Relaxed point defects in SrAu2Ge2 (I4/mmm)

Each is one defect in a periodic cell, named by the atoms that it adds and removes. Nearby atoms may have rearranged, and its site needn't be the most stable one. Unless it was free, the lattice is the bulk crystal's, which may come from another functional.

One Sr vacancy (Au20Ge20Sr9), relaxed in LDA:
49
Lattice="-8.9237 4.4618 0 -4.4618 -8.9237 0 -8.9237 -4.4618 10.2113" pbc="T T T"
Sr -8.946 -4.459 0.006
Sr -4.462 -4.481 -0.001
Sr -8.924 0.02 0.001
Ge -11.067 -6.66 1.245
Ge -6.561 -6.729 1.233
Ge -11.085 -2.232 1.242
Ge -6.588 -2.225 1.246
Ge -2.085 -2.186 1.238
Au -8.802 -6.723 2.544
Au -6.796 -4.473 2.515
Au -11.319 -4.449 2.519
Au -8.832 -2.229 2.548
Au -11.253 0.016 2.513
Au -6.786 0.024 2.524
Au -6.785 -8.919 2.575
Au -13.275 -6.687 2.599
Au -13.283 -2.268 2.591
Au -4.324 -2.236 2.552
Ge -9.041 -4.477 3.812
Ge -13.48 -0.01 3.841
Ge -9.026 -8.939 3.869
Ge -13.492 -4.476 3.902
Ge -9.015 -0.009 3.855
Sr -15.619 -6.696 5.128
Sr -11.152 -6.693 5.107
Sr -6.693 -6.693 5.106
Sr -11.157 -2.231 5.104
Sr -6.69 -2.228 5.084
Ge -8.818 -4.447 6.31
Ge -13.283 0.016 6.343
Ge -13.294 -8.915 6.356
Ge -8.829 -8.914 6.371
Ge -13.269 -4.447 6.399
Au -9.026 -6.655 7.621
Au -9.034 -2.237 7.612
Au -15.524 -0.005 7.637
Au -15.523 -8.948 7.687
Au -11.056 -8.94 7.698
Au -17.985 -6.687 7.66
Au -13.477 -6.695 7.663
Au -15.513 -4.45 7.696
Au -10.99 -4.475 7.692
Au -13.508 -2.2 7.667
Ge -20.224 -6.738 8.974
Ge -15.721 -6.699 8.965
Ge -11.225 -6.692 8.969
Ge -11.242 -2.264 8.967
Ge -15.748 -2.195 8.978
Sr -13.363 -4.465 10.206
